Relaxed crystal structures

Ti3MnZn2N (Fd-3m), relaxed in PBEsol:
{"group": "Fd-3m", "origin": 2, "cell": {"a": 11.27}, "sites": [["Ti", "48f", 0.4391, 0.125, 0.125], ["Mn", "16c", 0, 0, 0], ["Zn", "32e", 0.21, 0.21, 0.21], ["N", "16d", 0.5, 0.5, 0.5]]}

TiCrCuAl (F-43m), relaxed in PBEsol:
{"group": "F-43m", "cell": {"a": 5.96}, "sites": [["Al", "4a", 0, 0, 0], ["Ti", "4b", 0.5, 0.5, 0.5], ["Cr", "4c", 0.25, 0.25, 0.25], ["Cu", "4d", 0.75, 0.75, 0.75]]}

Ti2CrAl5 (P4/mmm), relaxed in PBEsol:
{"group": "P4/mmm", "cell": {"a": 3.825, "c": 8.053}, "sites": [["Ti", "1a", 0, 0, 0], ["Ti", "1b", 0, 0, 0.5], ["Cr", "1c", 0.5, 0.5, 0], ["Al", "1d", 0.5, 0.5, 0.5], ["Al", "4i", 0, 0.5, 0.241]]}

Ti2CrGa5 (P4/mmm), relaxed in PBEsol:
{"group": "P4/mmm", "cell": {"a": 3.779, "c": 8.04}, "sites": [["Ti", "1a", 0, 0, 0], ["Ti", "1b", 0, 0, 0.5], ["Cr", "1c", 0.5, 0.5, 0], ["Ga", "1d", 0.5, 0.5, 0.5], ["Ga", "4i", 0, 0.5, 0.2382]]}

Ti4CrZn3Ga8 (P4/mmm), relaxed in PBEsol:
{"group": "P4/mmm", "cell": {"a": 5.472, "c": 7.725}, "sites": [["Cr", "1a", 0, 0, 0], ["Zn", "1c", 0.5, 0.5, 0], ["Zn", "1b", 0, 0, 0.5], ["Zn", "1d", 0.5, 0.5, 0.5], ["Ti", "2f", 0, 0.5, 0], ["Ti", "2e", 0, 0.5, 0.5], ["Ga", "8r", 0.2441, 0.2441, 0.2457]]}
